Relaxed surfaces of Ta6Fe7 (R-3m)

Miller indices refer to the conventional cell with roughly a = 4.9 Å, c = 26.2 Å. A slab's termination, or an adsorbate's site, needn't be the most stable one. Unless it was free, the lattice is the bulk crystal's, which may come from another functional.

A (11-20) slab with CO2H added as an adsorbate (1 C, 56 Fe, 1 H, 2 O and 48 Ta atoms, net moment 0.6 μB), relaxed in r2SCAN with the first 56 atoms held:
108
Lattice="8.4718 0 0 -2.8239 17.9166 0 0 0 24.672" pbc="T T F"
Fe 3.626 1.995 6.256
Fe -0.802 6.963 6.256
Fe 6.45 10.953 6.256
Fe 2.022 15.922 6.256
Fe 0 0 7.384
Fe 1.433 2.047 7.419
Fe 1.391 6.912 7.419
Fe 2.824 8.958 7.384
Fe 4.257 11.005 7.419
Fe 4.215 15.87 7.419
Ta 5.615 0.362 7.545
Ta 5.687 3.187 7.512
Ta 2.824 4.412 7.486
Ta 0 4.547 7.486
Ta 5.609 5.772 7.512
Ta 5.681 8.596 7.545
Ta -0.033 9.321 7.545
Ta 0.039 12.145 7.512
Ta 5.648 13.37 7.486
Ta 2.824 13.505 7.486
Ta -0.039 14.73 7.512
Ta 0.033 17.554 7.545
Fe 3.527 2.027 8.643
Fe 7.78 2.007 8.551
Fe -0.703 6.931 8.643
Fe 3.516 6.951 8.551
Fe 2.132 10.965 8.551
Fe 6.351 10.985 8.643
Fe -2.132 15.909 8.551
Fe 2.121 15.89 8.643
Fe 4.236 0 9.909
Ta 1.408 0.402 9.867
Fe 5.66 2.002 9.873
Ta 1.401 3.19 9.872
Ta 7.077 4.439 9.857
Ta 4.219 4.519 9.857
Ta 1.423 5.769 9.872
Fe 5.635 6.956 9.873
Ta 1.416 8.556 9.867
Fe -1.412 8.958 9.909
Ta 4.232 9.36 9.867
Fe 0.012 10.96 9.873
Ta 4.225 12.148 9.872
Ta 1.429 13.398 9.857
Ta -1.429 13.477 9.857
Ta 4.247 14.727 9.872
Fe -0.012 15.915 9.873
Ta 4.24 17.515 9.867
Fe 3.525 2.01 11.108
Fe 7.761 2.01 11.064
Fe -0.701 6.948 11.108
Fe 3.535 6.948 11.064
Fe 2.113 10.968 11.064
Fe 6.349 10.968 11.108
Fe -2.113 15.906 11.064
Fe 2.123 15.906 11.108
Fe 8.465 0 12.257
Ta 5.641 0.418 12.299
Fe 1.431 1.999 12.304
Ta 5.631 3.194 12.31
Ta 2.835 4.436 12.325
Ta 0 4.524 12.326
Ta 5.647 5.765 12.301
Fe 1.407 6.949 12.316
Ta 5.663 8.548 12.296
Fe 2.83 8.958 12.259
Ta -0.006 9.364 12.287
Fe 4.252 10.963 12.293
Ta -0.01 12.147 12.298
Ta 5.664 13.398 12.313
Ta 2.805 13.476 12.312
Ta 0.01 14.72 12.299
Fe 4.221 15.912 12.295
Ta 0.013 17.503 12.289
Fe 3.522 6.944 13.55
Fe 2.119 10.988 13.525
Fe -2.116 15.871 13.525
Fe 3.545 1.996 13.615
Fe 7.783 2.033 13.561
Fe -0.693 6.936 13.625
Fe 6.372 10.97 13.617
Fe 2.103 15.903 13.617
Ta 1.389 0.293 14.575
Ta 1.43 8.615 14.595
Ta 4.23 9.359 14.611
Ta 4.252 17.526 14.618
Ta 1.502 3.139 14.749
Ta 7.043 4.445 14.734
Ta 4.204 4.572 14.684
Ta 4.271 12.158 14.663
Ta 1.417 13.361 14.69
Ta -1.415 13.492 14.693
Ta 4.195 14.721 14.662
Fe 4.239 -0.002 14.782
Fe 5.666 2.05 14.769
Ta 1.384 5.746 14.793
Fe 5.626 6.912 14.754
Fe -1.41 8.955 14.775
Fe 0.019 11.012 14.756
Fe -0.012 15.845 14.756
Fe 7.851 1.786 15.945
Fe 3.431 7.201 15.908
Fe 2.209 10.899 15.917
Fe -2.209 15.918 15.912
C 0.094 4.357 16.272
O 0.697 3.194 16.68
O 0.742 5.48 16.933
H 0.058 6.149 17.095

A (11-20) slab with CO2H added as an adsorbate (1 C, 56 Fe, 1 H, 2 O and 48 Ta atoms, net moment 0.9 μB), relaxed in r2SCAN with the first 56 atoms held:
108
Lattice="8.4718 0 0 -2.8239 17.9166 0 0 0 24.672" pbc="T T F"
Fe 3.626 1.995 6.256
Fe -0.802 6.963 6.256
Fe 6.45 10.953 6.256
Fe 2.022 15.922 6.256
Fe 0 0 7.384
Fe 1.433 2.047 7.419
Fe 1.391 6.912 7.419
Fe 2.824 8.958 7.384
Fe 4.257 11.005 7.419
Fe 4.215 15.87 7.419
Ta 5.615 0.362 7.545
Ta 5.687 3.187 7.512
Ta 2.824 4.412 7.486
Ta 0 4.547 7.486
Ta 5.609 5.772 7.512
Ta 5.681 8.596 7.545
Ta -0.033 9.321 7.545
Ta 0.039 12.145 7.512
Ta 5.648 13.37 7.486
Ta 2.824 13.505 7.486
Ta -0.039 14.73 7.512
Ta 0.033 17.554 7.545
Fe 3.527 2.027 8.643
Fe 7.78 2.007 8.551
Fe -0.703 6.931 8.643
Fe 3.516 6.951 8.551
Fe 2.132 10.965 8.551
Fe 6.351 10.985 8.643
Fe -2.132 15.909 8.551
Fe 2.121 15.89 8.643
Fe 4.236 0 9.909
Ta 1.408 0.402 9.867
Fe 5.66 2.002 9.873
Ta 1.401 3.19 9.872
Ta 7.077 4.439 9.857
Ta 4.219 4.519 9.857
Ta 1.423 5.769 9.872
Fe 5.635 6.956 9.873
Ta 1.416 8.556 9.867
Fe -1.412 8.958 9.909
Ta 4.232 9.36 9.867
Fe 0.012 10.96 9.873
Ta 4.225 12.148 9.872
Ta 1.429 13.398 9.857
Ta -1.429 13.477 9.857
Ta 4.247 14.727 9.872
Fe -0.012 15.915 9.873
Ta 4.24 17.515 9.867
Fe 3.525 2.01 11.108
Fe 7.761 2.01 11.064
Fe -0.701 6.948 11.108
Fe 3.535 6.948 11.064
Fe 2.113 10.968 11.064
Fe 6.349 10.968 11.108
Fe -2.113 15.906 11.064
Fe 2.123 15.906 11.108
Fe 0.007 0.005 12.255
Ta 5.637 0.419 12.277
Fe 1.431 2.006 12.299
Ta 5.638 3.198 12.299
Ta 2.844 4.444 12.312
Ta -0.014 4.521 12.313
Ta 5.658 5.769 12.299
Fe 1.402 6.957 12.295
Ta 5.651 8.55 12.294
Fe 2.825 8.957 12.255
Ta -0.004 9.357 12.298
Fe 4.242 10.969 12.307
Ta -0.011 12.153 12.309
Ta 2.813 13.47 12.322
Ta 0.008 14.728 12.323
Fe 4.22 15.919 12.291
Ta 0.002 17.508 12.309
Ta 5.654 13.403 12.371
Fe 7.77 2.048 13.527
Fe 3.535 6.938 13.53
Fe 2.119 10.976 13.528
Fe -2.135 15.886 13.536
Fe 3.552 2.012 13.623
Fe -0.721 6.949 13.612
Fe 6.36 10.937 13.572
Fe 2.098 15.933 13.599
Ta 1.409 0.382 14.634
Ta 1.448 8.597 14.62
Ta 4.215 9.341 14.601
Ta 4.272 17.637 14.566
Ta 1.463 3.203 14.658
Ta 7.064 4.426 14.689
Ta 4.233 4.559 14.69
Ta 1.373 5.784 14.66
Fe 0.012 10.978 14.724
Ta 1.439 13.335 14.691
Ta 4.048 14.804 14.722
Fe 4.253 0.008 14.786
Fe 5.67 2.078 14.759
Fe 5.625 6.918 14.751
Fe -1.408 8.951 14.787
Ta 4.328 12.174 14.778
Ta -1.385 13.492 14.787
Fe -0.011 15.874 14.767
Fe 7.894 1.999 15.911
Fe 3.438 6.98 15.915
Fe 2.205 10.958 15.893
Fe -2.211 15.994 15.885
O 5.713 12.809 16.261
O 4.761 14.888 16.689
C 5.869 14.073 16.824
H 6.224 14.001 17.851

A (11-20) slab (56 Fe and 48 Ta atoms), relaxed in r2SCAN with the first 56 atoms held:
104
Lattice="8.4718 0 0 -2.8239 17.9166 0 0 0 24.672" pbc="T T F"
Fe 3.626 1.995 6.256
Fe -0.802 6.963 6.256
Fe 6.45 10.953 6.256
Fe 2.022 15.922 6.256
Fe 0 0 7.384
Fe 1.433 2.047 7.419
Fe 1.391 6.912 7.419
Fe 2.824 8.958 7.384
Fe 4.257 11.005 7.419
Fe 4.215 15.87 7.419
Ta 5.615 0.362 7.545
Ta 5.687 3.187 7.512
Ta 2.824 4.412 7.486
Ta 0 4.547 7.486
Ta 5.609 5.772 7.512
Ta 5.681 8.596 7.545
Ta -0.033 9.321 7.545
Ta 0.039 12.145 7.512
Ta 5.648 13.37 7.486
Ta 2.824 13.505 7.486
Ta -0.039 14.73 7.512
Ta 0.033 17.554 7.545
Fe 3.527 2.027 8.643
Fe 7.78 2.007 8.551
Fe -0.703 6.931 8.643
Fe 3.516 6.951 8.551
Fe 2.132 10.965 8.551
Fe 6.351 10.985 8.643
Fe -2.132 15.909 8.551
Fe 2.121 15.89 8.643
Fe 4.236 0 9.909
Ta 1.408 0.402 9.867
Fe 5.66 2.002 9.873
Ta 1.401 3.19 9.872
Ta 7.077 4.439 9.857
Ta 4.219 4.519 9.857
Ta 1.423 5.769 9.872
Fe 5.635 6.956 9.873
Ta 1.416 8.556 9.867
Fe -1.412 8.958 9.909
Ta 4.232 9.36 9.867
Fe 0.012 10.96 9.873
Ta 4.225 12.148 9.872
Ta 1.429 13.398 9.857
Ta -1.429 13.477 9.857
Ta 4.247 14.727 9.872
Fe -0.012 15.915 9.873
Ta 4.24 17.515 9.867
Fe 3.525 2.01 11.108
Fe 7.761 2.01 11.064
Fe -0.701 6.948 11.108
Fe 3.535 6.948 11.064
Fe 2.113 10.968 11.064
Fe 6.349 10.968 11.108
Fe -2.113 15.906 11.064
Fe 2.123 15.906 11.108
Fe 0 0 12.264
Ta 5.643 0.404 12.304
Fe 1.424 2.002 12.3
Ta 5.638 3.191 12.3
Ta 2.841 4.439 12.315
Ta -0.017 4.52 12.315
Ta 5.658 5.767 12.301
Fe 1.4 6.956 12.3
Ta 5.652 8.555 12.305
Fe 2.824 8.958 12.264
Ta -0.004 9.362 12.305
Fe 4.248 10.96 12.3
Ta -0.01 12.149 12.301
Ta 5.665 13.397 12.315
Ta 2.807 13.477 12.315
Ta 0.01 14.726 12.301
Fe 4.223 15.914 12.3
Ta 0.004 17.513 12.305
Fe 7.763 2.027 13.531
Fe 3.533 6.931 13.531
Fe 2.115 10.985 13.531
Fe -2.116 15.889 13.531
Fe 3.544 2.007 13.621
Fe -0.72 6.951 13.621
Fe 6.368 10.966 13.621
Fe 2.103 15.909 13.62
Ta 1.38 0.363 14.627
Ta 1.444 8.595 14.627
Ta 4.205 9.322 14.626
Ta 4.266 17.553 14.627
Ta 1.452 3.187 14.661
Ta 7.062 4.411 14.689
Ta 4.234 4.548 14.689
Ta 1.373 5.77 14.661
Ta 4.274 12.147 14.661
Ta 1.415 13.368 14.69
Ta -1.414 13.506 14.689
Ta 4.195 14.729 14.661
Fe 4.236 0.001 14.788
Fe 5.669 2.049 14.756
Fe 5.627 6.91 14.755
Fe -1.412 8.958 14.789
Fe 0.022 11.006 14.756
Fe -0.022 15.867 14.756
Fe 7.861 1.989 15.917
Fe 3.435 6.966 15.918
Fe 2.213 10.95 15.918
Fe -2.214 15.929 15.917
